Relaxed structures from a DFT study of Ga in place of Zr at the 180° domain wall on (010) in polar orthorhombic (Pca21) ZrO2

They can include metastable forms and reference structures, such as a clean host or a free molecule. Learned potentials proposed many of the starting structures, and made any amorphous part.

The defect with the wall at one place (GaO112Zr55, charge -1), relaxed in r2SCAN+rVV10:
168
Lattice="5.0826 5.2714 0 -5.0826 5.2714 0 0.0007 0.0002 35.3542" pbc="T T T"
O -1.283 1.375 0.221
O -3.825 6.524 0.221
O 1.257 6.524 0.222
O -1.283 6.647 0.221
Zr 0.019 2.807 1.152
Zr -2.523 5.095 1.152
Zr 2.56 5.095 1.153
Zr 0.018 8.079 1.151
O -3.174 3.31 2.138
O 1.909 3.309 2.138
O -0.632 4.595 2.138
O -0.632 9.867 2.138
O -0.619 1.962 2.905
O -3.159 5.944 2.905
O 1.924 5.944 2.905
O -0.619 7.234 2.905
Zr 0.039 0.17 3.865
Zr 0.039 5.442 3.865
Zr -2.502 7.738 3.866
Zr 2.581 7.738 3.866
O -1.232 3.873 4.843
O -3.773 4.038 4.843
O 1.31 4.038 4.843
O -1.232 9.144 4.843
O 1.312 1.404 5.252
O -1.229 6.508 5.252
O 3.854 6.508 5.252
O 1.312 6.675 5.252
Zr 0.035 2.807 6.219
Zr -2.507 5.106 6.22
Zr 2.576 5.106 6.22
Zr 0.035 8.079 6.219
O -3.171 3.316 7.191
O 1.912 3.316 7.191
O -0.628 4.599 7.191
O -0.628 9.871 7.19
O -0.643 1.968 7.957
O -3.184 5.949 7.957
O 1.899 5.95 7.957
O -0.643 7.24 7.957
Zr 0.002 0.182 8.932
Zr 0.002 5.453 8.932
Zr -2.539 7.738 8.934
Zr 2.544 7.738 8.934
O 1.24 3.901 9.873
O -1.302 4.021 9.872
O 3.781 4.021 9.872
O 1.24 9.172 9.873
O 1.269 1.383 10.311
O -1.272 6.54 10.312
O 3.811 6.54 10.312
O 1.269 6.654 10.311
Zr -0.032 2.82 11.266
Zr -2.573 5.105 11.268
Zr 2.51 5.105 11.268
Zr -0.032 8.092 11.267
O -1.924 3.319 12.229
O 3.159 3.319 12.23
O 0.616 4.608 12.229
O 0.617 9.88 12.23
O 0.608 1.967 12.991
O -1.933 5.963 12.991
O 3.148 5.962 12.992
O 0.609 7.238 12.991
Zr -0.061 0.178 13.98
Zr -0.06 5.449 13.978
Zr -2.603 7.754 13.98
Zr 2.481 7.754 13.98
O 1.198 3.875 14.941
O -1.344 4.059 14.94
O 3.739 4.059 14.944
O 1.198 9.146 14.943
O -1.33 1.424 15.336
O -3.871 6.51 15.336
O 1.21 6.513 15.337
O -1.329 6.695 15.335
Zr -0.06 2.817 16.343
Zr -2.598 5.122 16.339
Zr 2.478 5.122 16.343
Zr -0.06 8.084 16.341
O -1.908 3.344 17.314
O 3.179 3.349 17.314
O 0.628 4.599 17.31
O 0.644 9.858 17.319
O 0.651 1.947 18.017
O -1.893 5.993 18.019
O 3.185 5.996 18.021
O 0.642 7.227 18.03
Zr -0.06 0.179 19.039
Zr -0.065 5.449 19.06
Zr -2.589 7.759 19.051
Zr 2.474 7.771 19.054
O 1.191 3.865 19.991
O -1.364 4.079 20.008
O 3.739 4.077 20.001
O 1.181 9.141 20.051
O -1.324 1.435 20.376
O -3.868 6.5 20.379
O 1.217 6.507 20.396
O -1.322 6.707 20.393
Zr -0.051 2.801 21.399
Zr -2.633 5.121 21.44
Zr 2.492 5.124 21.396
Zr -0.063 8.103 21.452
O 3.157 3.313 22.339
O -1.878 3.342 22.365
O 0.672 4.569 22.369
O 0.645 9.855 22.487
O 0.658 1.924 23.062
O -1.811 5.973 23.062
O 3.221 5.961 23.064
O 0.693 7.199 23.088
Ga -0.155 0.266 23.973
Zr 0.004 5.424 24.083
Zr -2.577 7.701 24.062
Zr 2.535 7.743 24.087
O 3.927 4.11 24.997
O 1.311 3.824 25.064
O -1.237 4.053 25.054
O 1.378 8.983 25.203
O -1.305 1.435 25.442
O -3.88 6.397 25.355
O 1.245 6.423 25.444
O -1.309 6.689 25.439
Zr 0.011 2.77 26.398
Zr -2.584 5.095 26.378
Zr 2.604 5.099 26.373
Zr 0.008 8.061 26.393
O 0.741 4.546 27.423
O -1.833 8.604 27.391
O -1.783 3.34 27.451
O -4.37 4.547 27.462
O 0.724 1.913 28.112
O -1.843 5.959 28.123
O 3.254 5.961 28.126
O 0.705 7.198 28.133
Zr -0.003 0.155 29.114
Zr -0.005 5.414 29.073
Zr -2.538 7.731 29.088
Zr 2.537 7.737 29.092
O 1.266 3.844 30.109
O -1.274 4.04 30.12
O 3.805 4.033 30.103
O 1.268 9.121 30.122
O -1.296 1.403 30.507
O -3.833 6.494 30.503
O 1.242 6.479 30.502
O -1.298 6.675 30.502
Zr -0.014 2.797 31.457
Zr -2.553 5.099 31.458
Zr 2.523 5.096 31.454
Zr -0.015 8.058 31.455
O -1.89 3.312 32.462
O 0.652 4.583 32.459
O -1.892 8.579 32.455
O 0.646 9.857 32.455
O 0.648 1.957 33.219
O -1.892 5.939 33.219
O 3.186 5.938 33.217
O 0.648 7.228 33.218
Zr -0.007 0.169 34.166
Zr -0.006 5.441 34.17
Zr -2.548 7.728 34.169
Zr 2.536 7.727 34.17
O -1.252 3.895 35.139
O -3.794 4.004 35.136
O 1.289 4.004 35.138
O -1.253 9.167 35.138

The defect with the wall at one place (GaO112Zr55, charge -1), relaxed in r2SCAN+rVV10:
168
Lattice="5.0826 5.2714 0 -5.0826 5.2714 0 0.0007 0.0002 35.3542" pbc="T T T"
O -1.207 1.381 0.22
O -3.749 6.539 0.221
O 1.334 6.539 0.221
O -1.207 6.653 0.22
Zr 0.094 2.818 1.175
Zr -2.447 5.104 1.177
Zr 2.635 5.104 1.177
Zr 0.094 8.09 1.175
O -3.096 3.318 2.139
O 1.986 3.317 2.139
O -0.554 4.607 2.138
O -0.554 9.878 2.139
O -0.546 1.965 2.899
O -3.086 5.961 2.9
O 1.996 5.961 2.9
O -0.546 7.236 2.9
Zr 0.124 0.176 3.889
Zr 0.123 5.448 3.887
Zr -2.418 7.752 3.889
Zr 2.666 7.752 3.889
O -1.135 3.873 4.85
O 1.407 4.058 4.849
O -3.676 4.058 4.853
O -1.134 9.144 4.852
O -1.149 1.237 5.245
O -1.148 6.511 5.245
O -3.69 6.693 5.245
O 1.392 6.693 5.244
Zr 2.661 5.12 6.248
Zr 0.123 8.082 6.25
Zr 0.123 2.815 6.252
Zr -2.415 5.121 6.252
O -3.116 3.347 7.223
O 1.971 3.343 7.223
O -0.565 4.597 7.219
O -0.581 9.857 7.229
O -0.588 1.945 7.926
O -3.122 5.994 7.93
O 1.957 5.991 7.928
O -0.58 7.225 7.939
Zr 0.123 0.177 8.948
Zr 0.128 5.448 8.969
Zr -2.411 7.769 8.963
Zr 2.652 7.757 8.96
O -1.128 3.863 9.9
O -3.676 4.074 9.91
O 1.426 4.077 9.917
O -1.119 9.14 9.96
O -1.152 1.228 10.289
O -1.154 6.506 10.305
O -3.696 6.704 10.286
O 1.385 6.705 10.302
Zr 0.114 2.8 11.309
Zr -2.429 5.122 11.304
Zr 2.695 5.12 11.349
Zr 0.126 8.101 11.361
O -3.093 3.31 12.247
O 1.943 3.34 12.273
O -0.607 4.567 12.276
O -0.581 9.855 12.395
O -0.593 1.922 12.974
O -3.156 5.96 12.972
O 1.874 5.972 12.972
O -0.63 7.198 12.998
Ga 0.219 0.266 13.882
Zr 0.057 5.423 13.993
Zr -2.474 7.742 13.996
Zr 2.638 7.7 13.972
O -3.864 4.108 14.904
O -1.249 3.825 14.971
O 1.299 4.051 14.962
O -1.316 8.983 15.109
O 1.364 1.432 15.348
O 3.939 6.4 15.267
O 1.368 6.687 15.348
O -1.186 6.424 15.353
Zr 0.05 2.77 16.306
Zr -2.543 5.098 16.281
Zr 2.645 5.094 16.286
Zr 0.053 8.061 16.302
O -3.187 3.331 17.298
O -0.678 4.546 17.33
O 1.846 3.338 17.357
O -0.65 9.819 17.37
O -0.661 1.914 18.022
O -3.191 5.96 18.035
O 1.906 5.958 18.032
O -0.643 7.198 18.042
Zr 0.064 0.155 19.022
Zr 0.066 5.413 18.981
Zr -2.475 7.736 19.001
Zr 2.6 7.73 18.997
O -1.204 3.844 20.017
O -3.744 4.032 20.011
O 1.336 4.039 20.028
O -1.207 9.121 20.03
O -1.181 6.479 20.411
O 3.894 6.494 20.412
O -3.725 6.674 20.415
O 1.359 6.674 20.41
Zr 0.075 2.797 21.366
Zr -2.461 5.096 21.362
Zr 2.614 5.098 21.366
Zr 0.076 8.057 21.363
O -3.13 3.307 22.363
O 1.951 3.311 22.369
O -0.59 4.583 22.367
O -0.585 9.856 22.363
O -0.586 1.956 23.127
O -3.124 5.937 23.125
O 1.954 5.938 23.127
O -0.587 7.227 23.126
Zr 0.069 0.168 24.075
Zr 0.068 5.44 24.079
Zr -2.473 7.726 24.078
Zr 2.61 7.728 24.077
O 1.315 3.894 25.048
O -1.227 4.004 25.046
O 3.856 4.003 25.045
O 1.315 9.166 25.046
O -1.196 1.252 25.484
O -1.196 6.523 25.485
O -3.738 6.646 25.483
O 1.345 6.647 25.483
Zr 0.043 2.806 26.414
Zr -2.498 5.094 26.416
Zr 2.585 5.094 26.415
Zr 0.043 8.078 26.414
O -1.847 3.309 27.401
O -4.388 4.594 27.401
O 0.694 4.594 27.401
O -1.846 8.58 27.401
O 0.681 1.961 28.167
O -1.861 5.943 28.168
O 3.222 5.944 28.168
O 0.681 7.233 28.167
Zr 0.023 0.17 29.128
Zr 0.023 5.441 29.127
Zr -2.518 7.737 29.128
Zr 2.564 7.737 29.129
O 1.294 3.872 30.106
O -1.247 4.037 30.106
O 3.835 4.037 30.106
O 1.294 9.143 30.106
O -1.25 1.403 30.515
O -3.792 6.507 30.515
O 1.291 6.507 30.515
O -1.25 6.674 30.515
Zr 0.028 2.806 31.482
Zr -2.513 5.106 31.483
Zr 2.569 5.105 31.483
Zr 0.028 8.078 31.482
O -1.85 3.315 32.454
O -4.392 4.598 32.453
O 0.691 4.598 32.453
O -1.849 8.587 32.454
O 0.706 1.967 33.22
O -1.836 5.949 33.22
O 3.247 5.948 33.22
O 0.706 7.238 33.22
Zr 0.06 0.181 34.195
Zr 0.06 5.452 34.196
Zr -2.481 7.737 34.196
Zr 2.602 7.737 34.196
O -1.177 3.9 35.136
O -3.718 4.02 35.135
O 1.365 4.02 35.135
O -1.177 9.171 35.136

The defect with the wall at one place (GaO112Zr55, charge -1), relaxed in r2SCAN+rVV10:
168
Lattice="5.0826 5.2714 0 -5.0826 5.2714 0 0.0007 0.0002 35.3542" pbc="T T T"
O -1.29 1.378 0.223
O -3.832 6.53 0.223
O 1.251 6.53 0.223
O -1.29 6.649 0.223
Zr 0.01 2.812 1.166
Zr -2.531 5.098 1.167
Zr 2.551 5.098 1.167
Zr 0.01 8.083 1.166
O -3.181 3.312 2.139
O 1.901 3.312 2.139
O -0.639 4.601 2.139
O -0.639 9.873 2.139
O -0.632 1.964 2.906
O -3.172 5.95 2.906
O 1.91 5.95 2.906
O -0.632 7.236 2.906
Zr 0.027 0.174 3.879
Zr 0.027 5.445 3.879
Zr -2.514 7.743 3.88
Zr 2.568 7.743 3.88
O -1.24 3.876 4.844
O -3.781 4.043 4.844
O 1.302 4.043 4.844
O -1.24 9.148 4.844
O 1.297 1.407 5.253
O -1.244 6.513 5.253
O 3.839 6.513 5.253
O 1.297 6.678 5.253
Zr 0.024 2.812 6.233
Zr -2.518 5.11 6.234
Zr 2.565 5.11 6.234
Zr 0.024 8.084 6.233
O -3.181 3.318 7.192
O 1.902 3.318 7.191
O -0.638 4.606 7.191
O -0.639 9.877 7.192
O -0.66 1.97 7.957
O -3.2 5.956 7.958
O 1.883 5.956 7.958
O -0.659 7.242 7.957
Zr -0.013 0.186 8.947
Zr -0.012 5.457 8.945
Zr -2.554 7.743 8.947
Zr 2.53 7.743 8.947
O 1.224 3.903 9.873
O -1.318 4.028 9.871
O 3.765 4.027 9.875
O 1.223 9.174 9.875
O 1.254 1.384 10.312
O -1.287 6.547 10.311
O 3.795 6.546 10.313
O 1.253 6.657 10.312
Zr -0.045 2.826 11.284
Zr -2.583 5.109 11.28
Zr 2.493 5.11 11.283
Zr -0.045 8.093 11.281
O -1.938 3.321 12.232
O 3.15 3.325 12.232
O 0.599 4.619 12.228
O 0.614 9.879 12.236
O 0.609 1.966 12.986
O -1.935 5.97 12.988
O 3.144 5.974 12.99
O 0.602 7.246 12.999
Zr -0.066 0.182 13.983
Zr -0.072 5.452 14.004
Zr -2.595 7.752 13.995
Zr 2.467 7.764 13.998
O 1.19 3.872 14.927
O -1.364 4.068 14.943
O 3.738 4.065 14.936
O 1.18 9.148 14.986
O -1.327 1.427 15.325
O -3.87 6.504 15.326
O 1.214 6.511 15.344
O -1.325 6.698 15.341
Zr -0.052 2.801 16.338
Zr 2.491 5.12 16.334
Zr -2.633 5.118 16.378
Zr -0.064 8.102 16.391
O -1.883 3.339 17.302
O 3.153 3.31 17.277
O 0.667 4.569 17.306
O 0.64 9.856 17.423
O 0.651 1.925 18.005
O -1.817 5.969 18.004
O 3.213 5.957 18.006
O 0.686 7.2 18.031
Ga -0.157 0.264 18.911
Zr 0.002 5.422 19.023
Zr -2.579 7.699 19.002
Zr 2.533 7.74 19.027
O 3.927 4.109 19.937
O 1.311 3.822 20.004
O -1.237 4.051 19.993
O 1.379 8.981 20.143
O -3.881 6.393 20.293
O -1.306 1.435 20.382
O 1.244 6.421 20.383
O -1.31 6.688 20.38
Zr 0.011 2.768 21.338
Zr -2.583 5.094 21.318
Zr 2.605 5.098 21.313
Zr 0.009 8.058 21.333
O -1.826 8.606 22.335
O -1.776 3.342 22.393
O -4.363 4.542 22.407
O 0.748 4.542 22.366
O 0.731 1.909 23.047
O -1.838 5.96 23.06
O 3.259 5.963 23.063
O 0.71 7.195 23.071
Zr -0.005 5.41 24.011
Zr -2.538 7.731 24.027
Zr 2.536 7.737 24.032
Zr -0.004 0.152 24.053
O 1.267 3.836 25.057
O -1.273 4.045 25.069
O 3.806 4.038 25.051
O 1.269 9.113 25.071
O -1.296 1.411 25.442
O -3.833 6.483 25.439
O 1.243 6.468 25.438
O -1.297 6.682 25.438
Zr -0.009 2.791 26.402
Zr -2.548 5.102 26.403
Zr 2.528 5.1 26.399
Zr -0.01 8.051 26.4
O -1.849 3.331 27.432
O -4.395 4.563 27.425
O 0.692 4.562 27.429
O -1.851 8.599 27.424
O 0.676 1.933 28.137
O -1.864 5.96 28.138
O 3.215 5.959 28.135
O 0.677 7.204 28.137
Zr -0.024 0.156 29.108
Zr -0.023 5.428 29.112
Zr -2.565 7.739 29.11
Zr 2.518 7.737 29.111
O 1.244 3.856 30.114
O -1.298 4.041 30.115
O 3.784 4.04 30.113
O 1.244 9.127 30.113
O -1.31 1.404 30.508
O -3.852 6.493 30.508
O 1.231 6.493 30.509
O -1.31 6.676 30.509
Zr -0.032 2.798 31.471
Zr -2.574 5.102 31.472
Zr 2.51 5.101 31.472
Zr -0.032 8.07 31.471
O -1.909 3.311 32.459
O 3.173 3.311 32.459
O 0.632 4.59 32.459
O 0.631 9.862 32.458
O 0.637 1.96 33.221
O -1.905 5.943 33.221
O 3.177 5.944 33.221
O 0.637 7.231 33.22
Zr -0.016 0.174 34.184
Zr -0.016 5.445 34.184
Zr -2.557 7.732 34.185
Zr 2.525 7.732 34.185
O -1.26 3.897 35.14
O -3.801 4.011 35.139
O 1.282 4.011 35.139
O -1.26 9.168 35.139

The defect with the wall at one place (GaO112Zr55, charge -1), relaxed in r2SCAN+rVV10:
168
Lattice="5.0826 5.2714 0 -5.0826 5.2714 0 0.0007 0.0002 35.3542" pbc="T T T"
O -1.285 1.377 0.222
O -3.827 6.53 0.223
O 1.256 6.53 0.223
O -1.285 6.649 0.222
Zr 0.015 2.811 1.166
Zr -2.526 5.098 1.167
Zr 2.557 5.098 1.167
Zr 0.015 8.082 1.166
O -3.179 3.313 2.142
O 1.904 3.313 2.142
O -0.637 4.598 2.142
O -0.637 9.87 2.142
O -0.626 1.962 2.904
O -3.167 5.951 2.904
O 1.915 5.951 2.904
O -0.627 7.233 2.904
Zr 0.037 0.171 3.879
Zr 0.037 5.442 3.879
Zr -2.504 7.744 3.88
Zr 2.579 7.744 3.88
O -1.229 3.869 4.853
O -3.77 4.048 4.853
O 1.313 4.048 4.853
O -1.229 9.14 4.853
O 1.307 1.414 5.249
O -1.234 6.503 5.25
O 3.849 6.503 5.249
O 1.307 6.685 5.25
Zr 0.031 2.805 6.239
Zr -2.511 5.113 6.24
Zr 2.572 5.113 6.24
Zr 0.031 8.077 6.239
O -3.204 3.335 7.221
O 1.879 3.336 7.221
O -0.662 4.585 7.222
O 4.421 4.586 7.22
O -0.672 1.946 7.939
O -3.213 5.975 7.939
O 1.869 5.976 7.939
O -0.672 7.218 7.938
Zr 0.02 5.443 8.949
Zr 0.019 0.172 8.951
Zr -2.522 7.753 8.95
Zr 2.562 7.751 8.95
O -1.239 3.869 9.912
O -3.779 4.054 9.913
O 1.302 4.058 9.91
O -1.239 9.142 9.908
O 1.29 1.415 10.306
O -1.251 6.511 10.306
O 3.831 6.511 10.307
O 1.29 6.689 10.309
Zr 0.024 2.816 11.312
Zr -2.518 5.113 11.31
Zr 2.559 5.116 11.314
Zr 0.019 8.086 11.307
O -3.2 3.328 12.271
O 1.901 3.318 12.253
O -0.646 4.61 12.257
O 4.436 4.61 12.25
O -0.682 1.97 13.015
O -3.217 5.964 13.014
O 1.867 5.965 13.023
O -0.675 7.239 13.015
Zr -0.022 0.189 14.01
Zr -0.029 5.462 14.03
Zr -2.555 7.742 14.024
Zr 2.512 7.752 14.031
O 1.21 3.898 14.921
O -1.339 4.034 14.934
O 3.76 4.033 14.928
O 1.203 9.185 14.979
O 1.243 1.377 15.368
O -1.299 6.548 15.381
O 3.788 6.548 15.366
O 1.24 6.661 15.385
Zr -0.047 2.809 16.345
Zr 2.493 5.104 16.33
Zr -2.614 5.112 16.372
Zr -0.052 8.121 16.398
O -1.928 3.313 17.274
O 3.115 3.283 17.253
O 0.622 4.592 17.28
O 0.597 9.883 17.398
O 0.587 1.942 18.049
O -1.868 5.942 18.042
O 3.136 5.932 18.036
O 0.63 7.229 18.07
Ga -0.196 0.275 18.905
Zr 0 5.431 19.031
Zr -2.584 7.692 19.014
Zr 2.525 7.741 19.034
O 3.919 4.098 19.929
O 1.309 3.841 19.993
O -1.238 4.042 19.986
O 1.373 9 20.133
O -3.866 6.425 20.326
O -1.296 1.422 20.374
O 1.25 6.436 20.396
O -1.3 6.682 20.387
Zr 0.016 2.771 21.334
Zr -2.581 5.096 21.316
Zr 2.604 5.098 21.311
Zr 0.012 8.065 21.331
O -1.833 8.603 22.329
O -1.784 3.336 22.384
O -4.369 4.549 22.402
O 0.741 4.546 22.36
O 0.719 1.919 23.058
O -1.845 5.957 23.065
O 3.253 5.961 23.064
O 0.703 7.201 23.074
Zr -0.006 5.414 24.011
Zr -2.54 7.731 24.027
Zr 2.536 7.737 24.03
Zr -0.004 0.156 24.053
O 3.807 4.038 25.049
O 1.268 3.84 25.056
O -1.272 4.044 25.065
O 1.27 9.116 25.068
O -1.295 1.412 25.442
O -3.832 6.486 25.441
O 1.244 6.471 25.437
O -1.296 6.682 25.438
Zr -0.007 2.792 26.401
Zr -2.546 5.103 26.402
Zr 2.529 5.101 26.398
Zr -0.008 8.053 26.398
O -1.847 3.332 27.43
O -4.394 4.564 27.424
O 0.693 4.563 27.427
O -1.85 8.6 27.423
O 0.678 1.935 28.137
O -1.862 5.961 28.137
O 3.216 5.959 28.134
O 0.678 7.205 28.135
Zr -0.021 0.157 29.107
Zr -0.02 5.429 29.111
Zr -2.562 7.739 29.109
Zr 2.521 7.738 29.11
O 1.247 3.857 30.114
O -1.295 4.041 30.114
O 3.787 4.041 30.112
O 1.247 9.128 30.113
O -1.308 1.405 30.507
O -3.849 6.494 30.507
O 1.234 6.493 30.508
O -1.307 6.677 30.508
Zr -0.029 2.798 31.471
Zr -2.571 5.102 31.471
Zr 2.513 5.101 31.471
Zr -0.029 8.07 31.471
O -1.905 3.312 32.458
O 3.178 3.312 32.458
O 0.636 4.59 32.458
O 0.635 9.862 32.458
O 0.641 1.96 33.22
O -1.901 5.944 33.22
O 3.182 5.944 33.22
O 0.641 7.231 33.22
Zr -0.011 0.173 34.184
Zr -0.011 5.445 34.183
Zr -2.553 7.732 34.184
Zr 2.53 7.732 34.184
O -1.255 3.897 35.14
O -3.796 4.011 35.139
O 1.287 4.011 35.139
O -1.255 9.168 35.14

The defect with the wall at one place (GaO112Zr55, charge -1), relaxed in r2SCAN+rVV10:
168
Lattice="5.0826 5.2714 0 -5.0826 5.2714 0 0.0007 0.0002 35.3542" pbc="T T T"
O -1.234 1.38 0.217
O -3.775 6.532 0.217
O 1.307 6.532 0.217
O -1.235 6.651 0.217
Zr 0.07 2.812 1.161
Zr -2.471 5.098 1.16
Zr 2.611 5.098 1.16
Zr 0.07 8.084 1.161
O -3.119 3.311 2.137
O 1.964 3.311 2.137
O -0.578 4.597 2.137
O -0.578 9.868 2.137
O -0.56 1.956 2.898
O -3.102 5.95 2.897
O 1.98 5.949 2.897
O -0.56 7.227 2.898
Zr 0.111 0.164 3.874
Zr 0.111 5.435 3.874
Zr -2.431 7.739 3.873
Zr 2.652 7.739 3.873
O -1.15 3.859 4.849
O -3.692 4.042 4.849
O 1.391 4.042 4.849
O -1.15 9.131 4.849
O -1.156 1.223 5.243
O -1.156 6.494 5.243
O -3.697 6.678 5.244
O 1.386 6.678 5.244
Zr 0.113 2.795 6.236
Zr -2.428 5.102 6.235
Zr 2.655 5.102 6.235
Zr 0.113 8.067 6.236
O -3.12 3.324 7.22
O 1.963 3.324 7.22
O -0.579 4.571 7.22
O -0.579 9.843 7.221
O -0.58 1.929 7.932
O -3.121 5.965 7.932
O 1.961 5.965 7.932
O -0.58 7.2 7.932
Zr 0.124 0.152 8.947
Zr 0.123 5.424 8.945
Zr -2.418 7.739 8.945
Zr 2.664 7.739 8.945
O -1.129 3.845 9.915
O -3.671 4.045 9.916
O 1.411 4.045 9.915
O -1.129 9.114 9.916
O -1.144 1.211 10.298
O -1.144 6.484 10.299
O -3.685 6.677 10.299
O 1.397 6.676 10.298
Zr 0.13 2.791 11.313
Zr -2.409 5.098 11.314
Zr 2.671 5.097 11.31
Zr 0.13 8.057 11.315
O -3.103 3.316 12.278
O 1.978 3.317 12.286
O -0.562 4.57 12.284
O -0.567 9.836 12.285
O -0.579 1.918 12.99
O -3.119 5.966 12.994
O 1.964 5.961 12.992
O -0.575 7.195 13
Zr 0.125 0.151 14.015
Zr 0.133 5.413 14.033
Zr -2.414 7.737 14.027
Zr 2.664 7.731 14.019
O -1.12 3.833 14.967
O -3.668 4.034 14.951
O 1.424 4.037 14.982
O -1.12 9.118 14.99
O -1.145 1.213 15.363
O -1.144 6.483 15.369
O -3.69 6.664 15.364
O 1.4 6.66 15.366
Zr 0.119 2.762 16.403
Zr -2.413 5.082 16.362
Zr 2.7 5.092 16.398
Zr 0.145 8.075 16.391
O -3.036 3.268 17.276
O 2.004 3.292 17.305
O -0.539 4.558 17.316
O -0.486 9.854 17.338
O -0.542 1.872 18.116
O -3.093 5.92 18.063
O 1.927 5.933 18.07
O -0.596 7.21 18.073
Ga -4.852 5.411 18.914
Zr 0.039 5.458 19.058
Zr -2.493 7.739 19.065
Zr 2.633 7.684 19.066
O 1.294 9.168 19.923
O 1.297 3.889 19.983
O -1.248 4.035 19.981
O 3.857 4.073 19.961
O 1.252 1.323 20.357
O -1.254 6.561 20.436
O 1.28 6.644 20.409
O -1.299 1.357 20.526
Zr 0.002 2.791 21.328
Zr -2.559 5.11 21.324
Zr 2.587 5.124 21.325
Zr 0.012 8.139 21.305
O -1.886 3.35 22.348
O -4.412 4.606 22.336
O 0.671 4.603 22.329
O -1.863 8.604 22.323
O 0.656 1.97 23.091
O 3.185 5.947 23.127
O -1.906 5.962 23.093
O 0.643 7.255 23.087
Zr -0.016 0.185 24.05
Zr -0.016 5.456 24.013
Zr 2.518 7.749 24.036
Zr -2.551 7.754 24.033
O 1.266 3.88 25.044
O -1.276 4.056 25.046
O 3.807 4.051 25.049
O 1.262 9.155 25.048
O -3.834 6.513 25.444
O 1.243 6.509 25.443
O -1.297 6.699 25.441
O -1.291 1.424 25.452
Zr -0.004 2.816 26.394
Zr -2.543 5.122 26.392
Zr 2.533 5.123 26.393
Zr -0.006 8.079 26.396
O -1.848 3.349 27.416
O -4.389 4.584 27.415
O 0.694 4.585 27.417
O -1.849 8.619 27.416
O 0.682 1.957 28.134
O -1.855 5.974 28.133
O 3.222 5.972 28.135
O 0.683 7.229 28.136
Zr -0.005 0.176 29.104
Zr -0.004 5.447 29.107
Zr -2.546 7.752 29.104
Zr 2.538 7.752 29.105
O 1.269 3.873 30.107
O -1.272 4.053 30.107
O 3.811 4.052 30.106
O 1.269 9.144 30.106
O -1.284 1.418 30.503
O -3.825 6.507 30.502
O 1.258 6.507 30.503
O -1.284 6.689 30.502
Zr 0 2.809 31.467
Zr -2.543 5.113 31.466
Zr 2.541 5.113 31.466
Zr 0 8.081 31.467
O -1.872 3.322 32.452
O -4.412 4.598 32.453
O 0.67 4.598 32.453
O -1.872 8.594 32.453
O 0.681 1.968 33.214
O -1.859 5.95 33.214
O 3.223 5.95 33.214
O 0.681 7.239 33.214
Zr 0.034 0.18 34.181
Zr 0.034 5.451 34.18
Zr -2.507 7.736 34.179
Zr 2.576 7.736 34.179
O -1.204 3.899 35.133
O -3.746 4.015 35.134
O 1.337 4.014 35.134
O -1.204 9.17 35.133
